Relaxed structures from a DFT study of these cases:
- In in place of one Sc atom 0.2 Å below the Al/Sc-terminated Al3Sc(111) surface
- In in place of one Sc atom 2.6 Å below the Al/Sc-terminated Al3Sc(111) surface
- In in place of one Sc atom 4.9 Å below the Al/Sc-terminated Al3Sc(111) surface

They can include metastable forms, forms that only their symmetry keeps from distorting, and reference structures, such as a clean host or a free molecule. Many lattices were held, and may come from another functional. Learned potentials proposed many of the starting structures, and made any amorphous part.

A slab (54 Al, 1 In and 17 Sc atoms), relaxed in rev-vdW-DF2 with the first 24 atoms held:
72
Lattice="10.0212 0 0 -5.0106 8.6786 0 0 0 25.3" pbc="T T F"
Sc 3.34 0 5.5
Al 8.351 0 5.5
Al 0.835 1.446 5.5
Al 5.846 1.446 5.5
Sc -1.67 2.893 5.5
Al 3.34 2.893 5.5
Al 0.835 4.339 5.5
Al 5.846 4.339 5.5
Al -1.67 5.786 5.5
Sc 3.34 5.786 5.5
Al -4.176 7.232 5.5
Al 0.835 7.232 5.5
Al 1.67 0 7.862
Sc 6.681 0 7.862
Al -0.835 1.446 7.862
Al 4.176 1.446 7.862
Sc 1.67 2.893 7.862
Al 6.681 2.893 7.862
Al -0.835 4.339 7.862
Al 4.175 4.339 7.862
Sc -3.34 5.786 7.862
Al 1.67 5.786 7.862
Al -0.835 7.232 7.862
Al 4.175 7.232 7.862
Sc 0.003 0.002 10.236
Al 5.018 0.004 10.239
Al 7.517 1.449 10.236
Al 2.506 1.455 10.239
Al 0.007 2.894 10.236
Al -2.507 4.342 10.238
Al 2.507 4.341 10.236
Sc 0.001 5.789 10.236
Al 5.014 5.786 10.238
Al -2.504 7.234 10.236
Al 2.503 7.238 10.237
Sc 5.012 2.895 10.256
Sc 3.343 0.004 12.614
Al 8.348 0.001 12.593
Al 0.835 1.442 12.608
Al 5.854 1.441 12.618
Sc -1.674 2.898 12.615
Al 3.333 2.897 12.618
Al 0.838 4.336 12.592
Al 5.846 4.339 12.628
Al -1.661 5.783 12.602
Sc 3.348 5.785 12.615
Al 0.832 7.229 12.608
Al 5.84 7.238 12.602
Sc 1.636 2.892 14.94
Sc -3.315 5.828 14.932
Sc 1.688 8.648 14.94
Al 1.701 0.011 14.996
Al 9.167 1.462 14.996
Al -0.85 4.328 14.997
Al 1.695 5.777 14.996
Al 4.175 7.214 14.997
Al -0.839 7.263 14.995
Al 4.191 1.472 15.109
Al 6.659 2.893 15.112
Al 4.188 4.319 15.112
Sc 10.016 0.003 17.288
Sc 0.007 5.782 17.288
Al 2.491 1.422 17.404
Al 7.534 1.448 17.433
Al -2.47 4.352 17.417
Al 2.499 4.354 17.432
Al 5.005 5.822 17.416
Al -0.013 8.654 17.404
Al -0.028 2.893 17.49
Al 2.521 7.207 17.49
Al -2.49 7.257 17.536
In 5.02 2.905 18.239

A slab (54 Al, 1 In and 17 Sc atoms), relaxed in rev-vdW-DF2 with the first 24 atoms held:
72
Lattice="10.0212 0 0 -5.0106 8.6786 0 0 0 25.3" pbc="T T F"
Sc 3.34 0 5.5
Al 8.351 0 5.5
Al 0.835 1.446 5.5
Al 5.846 1.446 5.5
Sc -1.67 2.893 5.5
Al 3.34 2.893 5.5
Al 0.835 4.339 5.5
Al 5.846 4.339 5.5
Al -1.67 5.786 5.5
Sc 3.34 5.786 5.5
Al -4.176 7.232 5.5
Al 0.835 7.232 5.5
Al 1.67 0 7.862
Sc 6.681 0 7.862
Al -0.835 1.446 7.862
Al 4.176 1.446 7.862
Sc 1.67 2.893 7.862
Al 6.681 2.893 7.862
Al -0.835 4.339 7.862
Al 4.175 4.339 7.862
Sc -3.34 5.786 7.862
Al 1.67 5.786 7.862
Al -0.835 7.232 7.862
Al 4.175 7.232 7.862
Sc -0.001 0.009 10.227
Al 2.499 1.45 10.24
Al 7.512 1.45 10.237
Al 0.005 2.898 10.239
Sc 5.007 2.887 10.235
Al -2.506 4.344 10.245
Al 2.51 4.338 10.237
Sc 0.008 5.79 10.227
Al 5.015 5.787 10.245
Al -2.506 7.232 10.244
Al 2.507 7.239 10.239
Al 0.006 8.675 10.24
Sc 3.357 0.029 12.609
Al 0.836 1.436 12.614
Al 5.85 1.459 12.618
Al 3.349 2.903 12.618
Sc 8.361 2.871 12.613
Al 0.821 4.339 12.612
Al -1.713 5.786 12.647
Sc 3.316 5.784 12.613
Al -4.155 7.195 12.647
Al 0.825 7.228 12.615
Al 3.347 8.667 12.612
Al 5.867 4.376 12.669
Al 4.155 1.411 15.036
Al 9.168 1.464 15.023
Sc 1.668 2.885 14.954
Al 6.702 2.905 14.997
Al -0.871 4.324 14.999
Al 4.175 4.364 14.997
Al 1.694 5.779 15.023
Al -0.852 7.237 14.98
Al 4.18 7.193 15
Al -3.328 8.666 14.981
Sc 1.664 8.673 14.955
In -3.334 5.796 15.764
Sc 5.012 2.896 17.321
Sc -0.03 5.784 17.308
Sc 5.024 8.652 17.308
Al 2.501 1.445 17.476
Al 7.511 1.432 17.498
Al -0.006 2.884 17.473
Al 2.494 4.328 17.498
Al 2.5 7.223 17.474
Al 0 8.675 17.475
Al 7.589 4.183 17.953
Al 4.838 5.772 17.952
Al -2.423 7.376 18.024

A slab (54 Al, 1 In and 17 Sc atoms), relaxed in rev-vdW-DF2 with the first 24 atoms held:
72
Lattice="10.0212 0 0 -5.0106 8.6786 0 0 0 25.3" pbc="T T F"
Sc 3.34 0 5.5
Al 8.351 0 5.5
Al 0.835 1.446 5.5
Al 5.846 1.446 5.5
Sc -1.67 2.893 5.5
Al 3.34 2.893 5.5
Al 0.835 4.339 5.5
Al 5.846 4.339 5.5
Al -1.67 5.786 5.5
Sc 3.34 5.786 5.5
Al -4.176 7.232 5.5
Al 0.835 7.232 5.5
Al 1.67 0 7.862
Sc 6.681 0 7.862
Al -0.835 1.446 7.862
Al 4.176 1.446 7.862
Sc 1.67 2.893 7.862
Al 6.681 2.893 7.862
Al -0.835 4.339 7.862
Al 4.175 4.339 7.862
Sc -3.34 5.786 7.862
Al 1.67 5.786 7.862
Al -0.835 7.232 7.862
Al 4.175 7.232 7.862
Sc 9.992 0.001 10.239
Al 2.506 1.443 10.244
Sc 5.027 2.921 10.238
Sc 0.016 5.761 10.239
Al -2.504 7.235 10.243
Al -0.002 8.678 10.243
Al 7.509 1.453 10.253
Al 0.002 2.883 10.255
Al -2.501 4.348 10.255
Al 2.515 4.337 10.253
Al 5.017 5.793 10.255
Al 2.497 7.229 10.255
Al 0.818 1.448 12.632
Al 5.864 1.448 12.623
Al 3.334 2.908 12.623
Al 0.831 4.334 12.63
Al 5.841 4.33 12.635
Al -1.663 5.756 12.634
Al 0.849 7.217 12.632
Al 5.818 7.223 12.634
Al 3.339 8.672 12.63
Sc 8.349 2.889 12.651
Sc 3.34 5.781 12.651
In -1.674 8.663 12.751
Sc 1.659 2.908 14.989
Sc 6.659 5.747 14.98
Sc 1.69 8.676 14.989
Al 4.172 1.439 15.13
Al 9.173 1.467 15.067
Al 6.701 2.884 15.057
Al -0.859 4.309 15.07
Al 4.158 4.351 15.057
Al 1.697 5.784 15.068
Al -0.84 7.219 15.123
Al 4.163 7.196 15.07
Al -3.348 8.667 15.123
Sc 5.019 2.906 17.377
Sc 0.008 5.76 17.383
Sc 4.985 8.672 17.384
Al 2.504 1.435 17.548
Al -2.482 4.32 17.532
Al 4.983 5.796 17.532
Al -0.008 8.671 17.548
Al 7.519 1.463 17.579
Al -0.02 2.876 17.55
Al 2.519 4.35 17.579
Al -2.509 7.226 17.592
Al 2.502 7.206 17.55
